Relaxed structures: amorphous Be0.5Zr0.5O0.91N0.39 on 4H-SiC

The learned potential PET-MAD made the insulator by melting and quenching. DFT then relaxed each cell, the stacks only partly.

A periodic stack with two interfaces, and hydrogen caps where the channel is cut (Be24C120H24N22O51Si120Zr24), relaxed in r2SCAN:
385
Lattice="9.2284 5.328 0 -9.2284 5.328 0 0 0 43.6037" pbc="T T T"
Si -3.016 5.289 0.001
Si 6.141 5.334 0.039
Si -0.001 0 0.079
Si -4.604 7.961 0.062
Si -6.156 5.332 0.152
C 3.08 7.124 0.542
C 0.017 1.779 0.615
C -1.494 4.395 0.591
C 1.551 4.443 0.583
C 4.595 4.432 0.581
C -3.054 7.09 0.638
C -0.009 7.114 0.587
C 6.125 7.118 0.602
C 7.678 4.448 0.665
C -4.587 4.454 0.656
C -6.139 7.109 0.685
C 1.528 9.748 0.656
Si -3.082 1.783 2.497
Si 0 1.782 2.503
Si 3.079 1.78 2.545
Si -4.602 4.439 2.529
Si -1.527 4.425 2.493
Si 1.539 4.44 2.491
Si 4.606 4.44 2.503
Si -3.068 7.098 2.52
Si -0.004 7.108 2.493
Si 3.078 7.108 2.48
Si -1.541 9.764 2.528
Si 1.531 9.757 2.533
C -1.538 0.888 3.142
C 1.538 0.888 3.142
C -6.152 3.552 3.142
C -3.076 3.552 3.142
C 0 3.552 3.142
C 3.076 3.552 3.142
C 6.152 3.552 3.142
C -4.614 6.216 3.142
C -1.538 6.216 3.142
C 1.538 6.216 3.142
C 4.614 6.216 3.142
C 0 8.88 3.142
Si -1.538 0.888 5.036
Si 1.538 0.888 5.036
Si -6.152 3.552 5.036
Si -3.076 3.552 5.036
Si 0 3.552 5.036
Si 3.076 3.552 5.036
Si 6.152 3.552 5.036
Si -4.614 6.216 5.036
Si -1.538 6.216 5.036
Si 1.538 6.216 5.036
Si 4.614 6.216 5.036
Si 0 8.88 5.036
C -3.076 1.776 5.666
C 0 1.776 5.666
C 3.076 1.776 5.666
C -7.69 4.44 5.666
C -4.614 4.44 5.666
C -1.538 4.44 5.666
C 1.538 4.44 5.666
C 4.614 4.44 5.666
C 7.69 4.44 5.666
C -3.076 7.104 5.666
C 0 7.104 5.666
C 3.076 7.104 5.666
Si -3.076 1.776 7.554
Si 0 1.776 7.554
Si 3.076 1.776 7.554
Si -7.69 4.44 7.554
Si -4.614 4.44 7.554
Si -1.538 4.44 7.554
Si 1.538 4.44 7.554
Si 4.614 4.44 7.554
Si 7.69 4.44 7.554
Si -3.076 7.104 7.554
Si 0 7.104 7.554
Si 3.076 7.104 7.554
C 0 0 8.178
C -4.614 2.664 8.178
C -1.538 2.664 8.178
C 1.538 2.664 8.178
C 4.614 2.664 8.178
C -6.152 5.328 8.178
C -3.076 5.328 8.178
C 0 5.328 8.178
C 3.076 5.328 8.178
C 6.152 5.328 8.178
C -1.538 7.992 8.178
C 1.538 7.992 8.178
Si 0 0 10.071
Si -4.614 2.664 10.071
Si -1.538 2.664 10.071
Si 1.538 2.664 10.071
Si 4.614 2.664 10.071
Si -6.152 5.328 10.071
Si -3.076 5.328 10.071
Si 0 5.328 10.071
Si 3.076 5.328 10.071
Si 6.152 5.328 10.071
Si -1.538 7.992 10.071
Si 1.538 7.992 10.071
C -3.076 1.776 10.702
C 0 1.776 10.702
C 3.076 1.776 10.702
C -7.69 4.44 10.702
C -4.614 4.44 10.702
C -1.538 4.44 10.702
C 1.538 4.44 10.702
C 4.614 4.44 10.702
C 7.69 4.44 10.702
C -3.076 7.104 10.702
C 0 7.104 10.702
C 3.076 7.104 10.702
H -3.076 1.776 11.772
H 0 1.776 11.772
H 3.076 1.776 11.772
H -7.69 4.44 11.772
H -4.614 4.44 11.772
H -1.538 4.44 11.772
H 1.538 4.44 11.772
H 4.614 4.44 11.772
H 7.69 4.44 11.772
H -3.076 7.104 11.772
H 0 7.104 11.772
H 3.076 7.104 11.772
H -3.076 1.776 15.632
H 0 1.776 15.632
H 3.076 1.776 15.632
H -7.69 4.44 15.632
H -4.614 4.44 15.632
H -1.538 4.44 15.632
H 1.538 4.44 15.632
H 4.614 4.44 15.632
H 7.69 4.44 15.632
H -3.076 7.104 15.632
H 0 7.104 15.632
H 3.076 7.104 15.632
C -3.076 1.776 16.702
C 0 1.776 16.702
C 3.076 1.776 16.702
C -7.69 4.44 16.702
C -4.614 4.44 16.702
C -1.538 4.44 16.702
C 1.538 4.44 16.702
C 4.614 4.44 16.702
C 7.69 4.44 16.702
C -3.076 7.104 16.702
C 0 7.104 16.702
C 3.076 7.104 16.702
Si 0 0 17.333
Si -4.614 2.664 17.333
Si -1.538 2.664 17.333
Si 1.538 2.664 17.333
Si 4.614 2.664 17.333
Si -6.152 5.328 17.333
Si -3.076 5.328 17.333
Si 0 5.328 17.333
Si 3.076 5.328 17.333
Si 6.152 5.328 17.333
Si -1.538 7.992 17.333
Si 1.538 7.992 17.333
C 0 0 19.227
C -4.614 2.664 19.227
C -1.538 2.664 19.227
C 1.538 2.664 19.227
C 4.614 2.664 19.227
C -6.152 5.328 19.227
C -3.076 5.328 19.227
C 0 5.328 19.227
C 3.076 5.328 19.227
C 6.152 5.328 19.227
C -1.538 7.992 19.227
C 1.538 7.992 19.227
Si -3.076 1.776 19.85
Si 0 1.776 19.85
Si 3.076 1.776 19.85
Si -7.69 4.44 19.85
Si -4.614 4.44 19.85
Si -1.538 4.44 19.85
Si 1.538 4.44 19.85
Si 4.614 4.44 19.85
Si 7.69 4.44 19.85
Si -3.076 7.104 19.85
Si 0 7.104 19.85
Si 3.076 7.104 19.85
C -3.076 1.776 21.738
C 0 1.776 21.738
C 3.076 1.776 21.738
C -7.69 4.44 21.738
C -4.614 4.44 21.738
C -1.538 4.44 21.738
C 1.538 4.44 21.738
C 4.614 4.44 21.738
C 7.69 4.44 21.738
C -3.076 7.104 21.738
C 0 7.104 21.738
C 3.076 7.104 21.738
Si -1.538 0.888 22.369
Si 1.538 0.888 22.369
Si -6.152 3.552 22.369
Si -3.076 3.552 22.369
Si 0 3.552 22.369
Si 3.076 3.552 22.369
Si 6.152 3.552 22.369
Si -4.614 6.216 22.369
Si -1.538 6.216 22.369
Si 1.538 6.216 22.369
Si 4.614 6.216 22.369
Si 0 8.88 22.369
C -1.538 0.888 24.262
C 1.538 0.888 24.262
C -6.152 3.552 24.262
C -3.076 3.552 24.262
C 0 3.552 24.262
C 3.076 3.552 24.262
C 6.152 3.552 24.262
C -4.614 6.216 24.262
C -1.538 6.216 24.262
C 1.538 6.216 24.262
C 4.614 6.216 24.262
C 0 8.88 24.262
Si -1.538 9.765 24.849
Si -3.07 1.782 24.889
Si -0.001 1.78 24.896
Si 3.078 1.78 24.856
Si -4.607 4.446 24.884
Si -1.544 4.441 24.948
Si 1.532 4.441 24.929
Si 4.609 4.436 24.877
Si -3.078 7.088 24.912
Si 0.003 7.1 24.908
Si 3.069 7.104 24.894
Si 1.534 9.759 24.883
C 3.079 1.782 26.706
C -1.545 9.762 26.696
C -3.066 1.786 26.786
C 0.006 1.774 26.79
C 4.604 4.431 26.767
C -4.622 4.455 26.751
C -3.085 7.075 26.827
C -0.006 7.104 26.814
C 3.065 7.104 26.785
C 1.524 9.754 26.795
C -1.555 4.436 26.902
C 1.527 4.443 26.852
Si 6.153 5.319 27.29
Si 9.2 5.315 27.336
Si -6.164 5.354 27.287
Si 1.574 2.637 27.449
Si -4.619 2.686 27.374
Si 3.083 5.329 27.423
Si -4.633 7.976 27.353
Si -1.554 8.006 27.364
Si 1.53 7.974 27.446
Si -1.511 2.643 27.459
Si -0.012 5.344 27.533
Si -3.131 5.297 27.598
O 6.286 5.257 28.926
O 4.506 2.609 29.024
O 9.06 5.242 28.991
O -6.155 5.444 28.956
O -1.601 8.114 28.998
N 1.753 2.454 29.12
N -4.643 2.855 29.064
O 3.219 5.448 29.062
O -1.424 2.505 29.169
O -0.056 5.468 29.17
O 1.534 7.974 29.15
N -3.386 5.126 29.338
Be -5.07 4.449 29.584
Be 7.65 5.565 29.644
Be -6.029 7.075 29.706
Zr 5.933 3.528 30.284
Zr 3.425 6.985 30.276
Zr -3.001 3.212 30.511
Zr -7.859 4.548 30.456
Zr 0.497 2.724 30.618
Zr -0.481 7.075 30.557
Be -3.257 5.897 30.773
O -5.918 3.995 30.976
O 7.305 5.139 31.089
O -5.683 6.771 31.259
N -2.49 7.244 31.301
O 5.226 6.969 31.352
N 0.654 0.846 31.457
N 0.166 8.796 31.706
O 1.718 3.891 31.752
O -1.366 2.966 31.895
N -3.451 4.708 31.977
Be 8.6 5.072 31.994
N 5.064 4.033 32.059
O 2.504 6.553 32.062
Be 1.443 5.392 32.163
N -0.106 5.857 32.151
Zr 3.394 2.989 32.791
Be -3.084 7.955 32.772
Zr -5.278 5.273 32.854
Zr 6.088 5.583 32.929
Zr -1.605 4.914 33.027
Be 0.717 0.895 33.107
Be 3.26 7.423 33.133
Be -0.425 8.163 33.204
Be -1.073 2.278 33.364
N -0.958 0.633 33.516
O -1.916 8.759 33.5
N -4.249 7.103 33.649
O 2.886 8.867 33.573
N 2.039 1.481 33.794
O 4.461 6.709 33.823
N -0.734 3.514 34.356
N 2.759 4.226 34.428
O 0.026 7.815 34.683
Zr 1.206 2.962 34.922
O -1.969 5.719 34.923
O 5.927 4.978 35.045
O -4.989 5.021 35.106
Zr 3.993 5.472 35.389
Zr -1.299 9.583 35.423
Zr -6.699 3.915 35.587
Zr -3.85 6.622 35.583
Be -0.844 6.807 35.573
Be -1.343 4.402 35.69
O 0.681 10.165 35.788
O 2.963 7.404 36.288
O -1.879 7.746 36.386
O 4.438 2.617 36.848
O -1.923 3.58 36.831
N 1.05 2.569 36.923
O -0.367 5.562 36.852
O 3.247 5.162 37.262
O 7.919 5.268 37.331
O -6.58 4.918 37.386
Zr 0.691 0.519 37.65
Be 2.85 6.603 37.619
Be -2.629 2.795 37.88
O -3.557 5.984 37.918
Zr 2.819 3.3 37.994
Zr -0.302 3.719 38.225
Zr -1.495 6.595 38.326
Be -4.018 7.543 38.313
Be -4.334 4.745 38.638
Be 7.197 5.84 38.711
O -1.439 2.076 38.751
N -3.875 3.139 38.772
Be -6.627 4.596 38.914
O -2.6 8.157 39.004
O 5.551 5.764 39.121
O 3.035 6.937 39.134
Be 4.634 7.051 39.088
O 1.722 1.741 39.159
O 1.445 4.537 39.157
O 1.072 9.818 39.236
N 4.164 2.917 39.494
O 0.12 7.208 39.545
N -1.433 4.917 39.612
N -5.4 5.034 39.84
O 7.724 5.086 40.035
Zr 5.741 4.096 40.358
Zr 1.686 6.054 40.459
Zr -2.8 3.51 40.616
Zr -6.207 6.922 40.66
Zr -0.118 8.952 40.666
Be -5.458 4.29 41.25
Be -1.292 5.54 41.153
Be 7.721 6.016 41.41
N -1.644 2.341 41.794
Be -3.023 6.996 41.801
N -1.749 8.017 41.79
O -4.631 3.062 41.879
N -2.81 5.378 41.872
O 0.073 5.436 41.906
O 2.998 5.418 41.87
O 1.414 8.017 41.871
O 1.789 2.551 41.98
O 6.212 5.334 42.005
O 9.082 5.26 42.049
O -4.431 7.79 41.988
O -6.197 5.306 42.136
Si -1.531 2.602 43.495
Si -4.613 2.723 43.547
Si 3.068 5.339 43.523
Si -1.552 8.03 43.547
Si 1.569 2.645 43.577
Si 0.023 5.33 43.579
Si 1.52 7.998 43.552

A periodic stack with two interfaces, and hydrogen caps where the channel is cut (Be24C120H24N22O51Si120Zr24), relaxed in r2SCAN:
385
Lattice="9.2284 5.328 0 -9.2284 5.328 0 0 0 43.9275" pbc="T T T"
Si -0.048 0.034 0.006
Si 1.528 2.637 0.002
Si -1.514 2.674 0.04
Si 6.122 5.342 0.103
Si 4.634 7.964 0.167
C -7.697 4.449 0.533
C -4.579 4.445 0.631
C 1.541 4.422 0.597
C 4.608 4.404 0.625
C -1.518 4.454 0.59
C -6.142 7.078 0.58
C -3.043 7.107 0.562
C 0.005 7.11 0.591
C 3.066 7.081 0.648
C -3.04 1.785 0.696
C 0.005 1.78 0.662
C 7.678 4.46 0.669
Si 0.002 1.776 2.534
Si -7.692 4.442 2.481
Si -4.606 4.447 2.523
Si -1.533 4.446 2.502
Si 1.539 4.439 2.494
Si 4.607 4.427 2.51
Si 7.689 4.442 2.537
Si -6.151 7.098 2.493
Si -3.069 7.106 2.491
Si 0.003 7.102 2.492
Si 3.064 7.093 2.52
Si -3.064 1.778 2.557
C -1.538 0.888 3.142
C 1.538 0.888 3.142
C -6.152 3.552 3.142
C -3.076 3.552 3.142
C 0 3.552 3.142
C 3.076 3.552 3.142
C 6.152 3.552 3.142
C -4.614 6.216 3.142
C -1.538 6.216 3.142
C 1.538 6.216 3.142
C 4.614 6.216 3.142
C 0 8.88 3.142
Si -1.538 0.888 5.036
Si 1.538 0.888 5.036
Si -6.152 3.552 5.036
Si -3.076 3.552 5.036
Si 0 3.552 5.036
Si 3.076 3.552 5.036
Si 6.152 3.552 5.036
Si -4.614 6.216 5.036
Si -1.538 6.216 5.036
Si 1.538 6.216 5.036
Si 4.614 6.216 5.036
Si 0 8.88 5.036
C -3.076 1.776 5.666
C 0 1.776 5.666
C 3.076 1.776 5.666
C -7.69 4.44 5.666
C -4.614 4.44 5.666
C -1.538 4.44 5.666
C 1.538 4.44 5.666
C 4.614 4.44 5.666
C 7.69 4.44 5.666
C -3.076 7.104 5.666
C 0 7.104 5.666
C 3.076 7.104 5.666
Si -3.076 1.776 7.554
Si 0 1.776 7.554
Si 3.076 1.776 7.554
Si -7.69 4.44 7.554
Si -4.614 4.44 7.554
Si -1.538 4.44 7.554
Si 1.538 4.44 7.554
Si 4.614 4.44 7.554
Si 7.69 4.44 7.554
Si -3.076 7.104 7.554
Si 0 7.104 7.554
Si 3.076 7.104 7.554
C 0 0 8.178
C -4.614 2.664 8.178
C -1.538 2.664 8.178
C 1.538 2.664 8.178
C 4.614 2.664 8.178
C -6.152 5.328 8.178
C -3.076 5.328 8.178
C 0 5.328 8.178
C 3.076 5.328 8.178
C 6.152 5.328 8.178
C -1.538 7.992 8.178
C 1.538 7.992 8.178
Si 0 0 10.071
Si -4.614 2.664 10.071
Si -1.538 2.664 10.071
Si 1.538 2.664 10.071
Si 4.614 2.664 10.071
Si -6.152 5.328 10.071
Si -3.076 5.328 10.071
Si 0 5.328 10.071
Si 3.076 5.328 10.071
Si 6.152 5.328 10.071
Si -1.538 7.992 10.071
Si 1.538 7.992 10.071
C -3.076 1.776 10.702
C 0 1.776 10.702
C 3.076 1.776 10.702
C -7.69 4.44 10.702
C -4.614 4.44 10.702
C -1.538 4.44 10.702
C 1.538 4.44 10.702
C 4.614 4.44 10.702
C 7.69 4.44 10.702
C -3.076 7.104 10.702
C 0 7.104 10.702
C 3.076 7.104 10.702
H -3.076 1.776 11.772
H 0 1.776 11.772
H 3.076 1.776 11.772
H -7.69 4.44 11.772
H -4.614 4.44 11.772
H -1.538 4.44 11.772
H 1.538 4.44 11.772
H 4.614 4.44 11.772
H 7.69 4.44 11.772
H -3.076 7.104 11.772
H 0 7.104 11.772
H 3.076 7.104 11.772
H -3.076 1.776 15.632
H 0 1.776 15.632
H 3.076 1.776 15.632
H -7.69 4.44 15.632
H -4.614 4.44 15.632
H -1.538 4.44 15.632
H 1.538 4.44 15.632
H 4.614 4.44 15.632
H 7.69 4.44 15.632
H -3.076 7.104 15.632
H 0 7.104 15.632
H 3.076 7.104 15.632
C -3.076 1.776 16.702
C 0 1.776 16.702
C 3.076 1.776 16.702
C -7.69 4.44 16.702
C -4.614 4.44 16.702
C -1.538 4.44 16.702
C 1.538 4.44 16.702
C 4.614 4.44 16.702
C 7.69 4.44 16.702
C -3.076 7.104 16.702
C 0 7.104 16.702
C 3.076 7.104 16.702
Si 0 0 17.333
Si -4.614 2.664 17.333
Si -1.538 2.664 17.333
Si 1.538 2.664 17.333
Si 4.614 2.664 17.333
Si -6.152 5.328 17.333
Si -3.076 5.328 17.333
Si 0 5.328 17.333
Si 3.076 5.328 17.333
Si 6.152 5.328 17.333
Si -1.538 7.992 17.333
Si 1.538 7.992 17.333
C 0 0 19.227
C -4.614 2.664 19.227
C -1.538 2.664 19.227
C 1.538 2.664 19.227
C 4.614 2.664 19.227
C -6.152 5.328 19.227
C -3.076 5.328 19.227
C 0 5.328 19.227
C 3.076 5.328 19.227
C 6.152 5.328 19.227
C -1.538 7.992 19.227
C 1.538 7.992 19.227
Si -3.076 1.776 19.85
Si 0 1.776 19.85
Si 3.076 1.776 19.85
Si -7.69 4.44 19.85
Si -4.614 4.44 19.85
Si -1.538 4.44 19.85
Si 1.538 4.44 19.85
Si 4.614 4.44 19.85
Si 7.69 4.44 19.85
Si -3.076 7.104 19.85
Si 0 7.104 19.85
Si 3.076 7.104 19.85
C -3.076 1.776 21.738
C 0 1.776 21.738
C 3.076 1.776 21.738
C -7.69 4.44 21.738
C -4.614 4.44 21.738
C -1.538 4.44 21.738
C 1.538 4.44 21.738
C 4.614 4.44 21.738
C 7.69 4.44 21.738
C -3.076 7.104 21.738
C 0 7.104 21.738
C 3.076 7.104 21.738
Si -1.538 0.888 22.369
Si 1.538 0.888 22.369
Si -6.152 3.552 22.369
Si -3.076 3.552 22.369
Si 0 3.552 22.369
Si 3.076 3.552 22.369
Si 6.152 3.552 22.369
Si -4.614 6.216 22.369
Si -1.538 6.216 22.369
Si 1.538 6.216 22.369
Si 4.614 6.216 22.369
Si 0 8.88 22.369
C -1.538 0.888 24.262
C 1.538 0.888 24.262
C -6.152 3.552 24.262
C -3.076 3.552 24.262
C 0 3.552 24.262
C 3.076 3.552 24.262
C 6.152 3.552 24.262
C -4.614 6.216 24.262
C -1.538 6.216 24.262
C 1.538 6.216 24.262
C 4.614 6.216 24.262
C 0 8.88 24.262
Si -0.006 1.772 24.873
Si -4.615 4.436 24.908
Si -1.546 4.447 24.896
Si 1.536 4.447 24.861
Si 4.619 4.435 24.888
Si -6.144 7.093 24.872
Si -3.081 7.109 24.929
Si -0.008 7.106 24.917
Si 3.075 7.105 24.897
Si 6.152 7.103 24.893
Si -1.534 9.762 24.895
Si 1.533 9.766 24.921
C 1.533 4.443 26.728
C -6.146 7.079 26.745
C -0.013 1.783 26.752
C -4.622 4.43 26.803
C 4.618 4.438 26.788
C -1.565 4.456 26.793
C -0.028 7.099 26.812
C 3.069 7.102 26.787
C 6.154 7.096 26.789
C -1.533 9.759 26.763
C 1.518 9.768 26.836
C -3.105 7.122 26.865
Si 1.543 2.649 27.246
Si 3.07 5.325 27.33
Si -0.031 0.02 27.443
Si -1.54 2.676 27.367
Si 4.56 2.675 27.446
Si -6.162 5.315 27.43
Si -0.011 5.319 27.398
Si 6.184 5.312 27.374
Si 4.612 7.974 27.445
Si -3.105 5.342 27.452
Si -1.548 8.011 27.522
Si 1.511 7.969 27.465
O 1.659 2.67 28.881
O -1.508 2.76 29.025
O 0.067 5.218 29.029
O 3.095 5.164 29.015
O 6.266 5.266 29.043
O -0.233 0.143 29.059
O 4.255 2.725 29.12
O -6.093 5.292 29.095
O -3.199 5.354 29.119
N 1.59 7.86 29.165
N 4.663 7.923 29.182
N -1.576 8.206 29.223
Be 2.756 3.629 29.58
Be 7.795 4.602 29.656
Zr 0.198 2.73 30.347
Zr 4.79 6.001 30.307
Zr 2.901 8.862 30.326
Zr -3.046 3.509 30.373
Zr 1.313 6.107 30.394
Zr -4.62 6.441 30.513
N 1.76 4.04 30.97
Zr -1.508 7.824 31.169
O -4.573 4.514 31.276
O 3.04 7.07 31.331
O -1.388 9.834 31.332
O -1.216 3.826 31.45
N 6.045 7.126 31.593
O -6.227 6.909 31.693
N 4.499 4.659 31.91
N 0.085 6.723 31.906
N 0.209 1.461 31.956
Be -7.514 6.027 31.989
N -3.226 6.932 31.962
O -7.195 4.46 32.103
Be 8.28 5.668 32.192
Zr 2.875 3.622 32.593
Zr -1.331 2.814 33.158
Zr 5.233 6.022 33.24
O 7.497 6.014 33.61
Zr 0.477 6.114 33.829
Zr 2.799 8.865 33.821
O 2.265 5.106 33.892
Zr -3.282 6.15 33.854
O -2.704 4.131 33.995
O 0.003 3.848 34.179
N 4.484 7.626 34.325
O 2.444 2.518 34.388
O -4.995 4.986 34.602
O -1.481 6.689 34.59
Be 7.241 4.974 34.759
N 1.196 7.872 34.751
Be -3.967 3.695 34.91
O -7.445 4.96 35.028
N 5.645 4.915 35.094
O -4.254 7.419 35.172
Be 0.601 9.335 35.184
Be 4.757 3.59 35.591
O -0.887 9.55 35.588
Zr -6.239 6.463 35.697
Zr 1.34 3.776 35.782
O 0.679 5.71 36.073
Zr 5.192 6.646 36.276
Be 1.584 7.063 36.303
O 1.163 1.786 36.542
O -3.782 3.455 36.574
O 3.504 3.712 36.628
O 3.115 6.936 36.635
Zr -1.054 7.299 36.569
Be 7.59 4.759 36.971
Be -0.379 2 37.053
N -1.776 1.055 37.245
O -0.319 3.543 37.168
O -2.107 5.681 37.416
N 0.715 7.607 37.748
N -2.153 8.678 37.669
O -5.602 5.927 37.754
Be 4.239 4.215 37.944
Be -0.932 4.702 37.915
N 4.851 5.737 38.106
Zr -3.806 4.621 38.224
Be -6.635 4.899 38.565
Zr 3.161 6.967 38.644
Be 0.402 8.852 38.799
O -8.155 4.962 38.908
N -5.72 3.687 39.135
Be -5.37 6.976 39.057
O 4.342 3.253 39.211
Be 0.374 6.62 39.23
Zr 6.605 6.555 39.189
O -0.527 5.258 39.339
O -2.676 3.481 39.432
Zr -2.589 8.378 39.547
Be 0.993 1.107 39.563
O 2.443 1.707 39.818
O -3.985 6.26 39.841
O 1.782 6.238 39.934
O -0.35 7.954 39.978
O -0.258 1.864 40.105
N 7.064 4.854 40.154
O 4.528 6.893 40.329
Zr -1.295 4.419 41.008
Zr 3.102 3.265 41.097
Zr 3.331 8.65 41.204
Be -4.103 6.295 41.423
Be 1.66 6.063 41.544
Be -0.024 8.01 41.5
Be -0.13 1.752 41.655
Be 7.442 4.858 41.728
Be 4.641 6.17 41.731
N 3.131 5.245 42.13
N 0.114 5.386 42.096
N -4.648 7.738 42.113
N 1.548 7.881 42.101
O -5.877 5.08 42.226
O -2.988 5.345 42.178
O -0.364 0.235 42.299
O 1.426 2.513 42.263
O -1.337 2.718 42.304
O -1.364 8.378 42.281
O 6.056 5.433 42.389
O 4.656 7.776 42.474
Si 0.033 5.336 43.83
Si -4.597 7.956 43.848
Si -6.112 5.295 43.874
Si -3.038 5.327 43.889
Si 3.085 5.286 43.873
Si -1.507 8.049 43.919
Si 1.548 7.974 43.86
